Relaxed structures: amorphous Si79B21 oxynitride with 40% N

A learned potential made each cell by melting and quenching, and DFT then relaxed it at 0 K.

A cell of the glass, with its volume free (B8N24O36Si30), relaxed in r2SCAN+rVV10:
98
Lattice="10.4535 0 0 0 10.4535 0 0 0 10.4535" pbc="T T T"
B 4.995 4.742 0.137
O 4.13 5.775 0.143
N 6.23 7.599 0.288
Si 7.929 7.306 0.359
Si 5.535 9.248 0.379
O 6.486 0.103 0.497
O 1.93 2.81 0.542
Si 2.732 6.477 0.535
O 0.206 7.149 0.559
O 1.095 0.368 0.92
N 9.004 0.303 0.972
O 4.955 3.722 1.039
O 1.905 5.296 1.247
O 4.346 9.748 1.413
Si 7.476 0.52 1.719
B 10.054 6.916 1.765
N 2.854 7.548 1.846
N 8.711 7.462 1.854
Si 10.349 0.445 2.07
Si 2.161 2.717 2.124
N 6.881 2.014 2.333
Si 5.275 2.81 2.343
Si 3.494 8.967 2.54
N 3.728 2.068 2.616
O 7.415 9.656 2.722
Si 1.638 5.396 2.859
O 1.419 1.467 2.965
N 0.103 6.242 2.968
B 3.634 6.947 2.976
Si 8.718 8.695 3.02
O 9.448 1.501 3.146
O 1.467 3.811 3.11
N 10.281 9.527 3.185
N 4.6 7.954 3.374
Si 7.502 3.074 3.619
N 5.884 3.778 3.612
Si 2.868 1.024 3.72
N 3.152 5.803 3.654
N 2.526 9.804 3.715
N 8.101 4.933 3.9
Si 6.45 5.222 4.144
Si 9.315 6.173 4.246
N 8.503 7.726 4.441
Si 0.891 9.639 4.587
Si 9.23 1.13 4.764
B 3.853 5.402 4.919
N 5.376 6.075 4.998
Si 5.092 7.752 4.973
O 8.228 10.323 4.977
N 8.051 2.368 5.079
O 3.221 1.402 5.222
O 5.741 1.755 5.48
Si 7.841 8.871 5.535
N 0.301 0.66 5.564
O 0.745 8.376 5.599
O 6.241 8.711 5.56
O 10.101 5.986 5.678
O 3.769 7.899 5.848
B 6.969 2.03 6.019
N 3.435 4.762 5.999
Si 4.388 1.51 6.342
O 1.461 2.969 6.504
Si 0.46 7.073 6.596
Si 0.543 1.755 7.017
O 8.477 8.966 6.995
Si 2.807 3.741 7.082
O 1.902 6.542 7.057
O 4.502 0.15 7.161
O 9.497 2.301 7.275
Si 3.261 7.383 7.286
O 7.032 1.979 7.383
O 3.952 2.607 7.411
O 2.781 8.826 7.865
O 4.529 6.767 8.119
N 10.117 7.271 8.14
O 7.108 7.178 8.184
Si 8.545 8.009 8.268
Si 8.321 2.095 8.376
Si 3.851 9.884 8.438
O 2.333 4.11 8.636
N 0.977 1.641 8.781
Si 5.703 7.496 9.005
O 8.529 0.627 9.06
N 5.095 9.086 9.21
N 8.186 3.524 9.342
O 0.738 9.358 9.389
Si 1.321 3.213 9.527
Si 0.624 7.742 9.534
O 3.056 0.278 9.562
O 5.975 4.789 9.629
O 2.14 7.096 9.617
B 7.314 4.637 9.709
Si 1.443 0.31 9.788
O 0.07 4.24 9.844
B 9.203 4.482 9.821
N 8.547 8.707 9.818
B 8.712 10.164 10.087
N 8.291 5.63 10.222

A cell of the glass, with its volume free (B8N24O36Si30), relaxed in r2SCAN+rVV10:
98
Lattice="10.78 0 0 0 10.78 0 0 0 10.78" pbc="T T T"
O 4.399 0.148 0.165
N 4.425 3.07 0.222
Si 3.993 9.373 0.157
O 2.355 4.988 0.322
O 1.328 7.428 0.377
N 5.202 8.143 0.516
Si 1.232 8.964 0.891
N 7.463 3.925 1.149
Si 3.604 4.235 1.129
Si 7.682 10.631 1.16
N 9.028 1.001 1.298
O 4.648 5.469 1.369
N 2.794 9.303 1.408
N 9.493 6.894 1.517
Si 7.862 2.328 1.747
Si 5.244 6.933 1.715
N 6.661 1.102 1.833
O 7.763 9.175 1.885
N 6.874 6.471 2.048
B 7.012 4.955 2.108
O 0.379 8.917 2.273
Si 8.117 7.627 2.362
O 3.243 3.576 2.584
Si 10.46 7.528 2.742
O 4.795 10.151 2.721
Si 9.863 1.204 2.761
O 0.735 1.223 2.892
O 4.361 7.572 2.913
Si 3.644 9.029 2.906
Si 5.624 0.698 3.061
N 8.891 2.604 3.225
N 6.816 4.399 3.421
B 3.591 2.755 3.629
N 4.818 1.989 3.836
N 9.062 7.869 3.798
O 0.472 6.782 3.968
B 0.573 0.536 4.111
N 9.918 0.168 4.151
Si 8.079 3.614 4.222
O 2.993 9.1 4.386
O 6.395 0.269 4.491
B 6.738 5.227 4.604
O 2.708 2.615 4.672
O 5.924 6.262 4.782
Si 10.176 7.517 5.057
O 1.377 0.445 5.168
Si 5.291 1.147 5.334
B 9.492 0.45 5.425
N 7.813 4.661 5.503
Si 2.562 1.399 5.758
O 0.318 8.643 5.783
N 3.915 0.297 5.928
Si 3.648 9.334 5.89
O 5.079 8.483 6.054
O 9.544 6.657 6.239
Si 5.595 6.942 6.235
O 6.044 2.005 6.47
N 9.359 0.91 6.601
Si 8.367 5.693 6.767
O 4.318 6.13 6.8
B 1.072 8.706 6.933
O 7.013 6.592 7.024
O 2.151 2.133 7.084
N 2.526 8.695 7.061
O 9.138 4.804 7.846
B 8.812 0.74 7.872
O 6.392 10.494 7.886
Si 6.325 1.347 7.964
O 0.441 8.761 8.145
O 7.884 1.675 8.342
Si 3.749 5.714 8.273
B 2.876 8.141 8.408
O 0.763 3.639 8.517
N 3.601 4.064 8.527
Si 2.21 2.823 8.561
N 8.977 10.264 8.648
N 2.431 6.709 8.758
N 5.136 1.829 8.991
Si 10.211 4.355 9.014
O 6.714 8.275 9.011
Si 7.348 9.77 9.002
O 5.016 6.244 9.226
O 6.498 4.097 9.309
N 3.858 8.755 9.298
Si 10.248 9.331 9.284
Si 4.995 3.462 9.423
Si 5.304 7.772 9.637
N 2.361 1.688 9.739
N 10.739 5.704 9.92
O 9.386 8.113 9.916
O 9.151 3.517 9.953
Si 3.915 1.517 10.232
O 8.091 5.92 10.223
Si 1.6 6.144 10.201
Si 7.768 4.334 10.281
O 0.468 9.824 10.514
O 7.112 10.384 10.477
Si 9.495 6.659 10.607
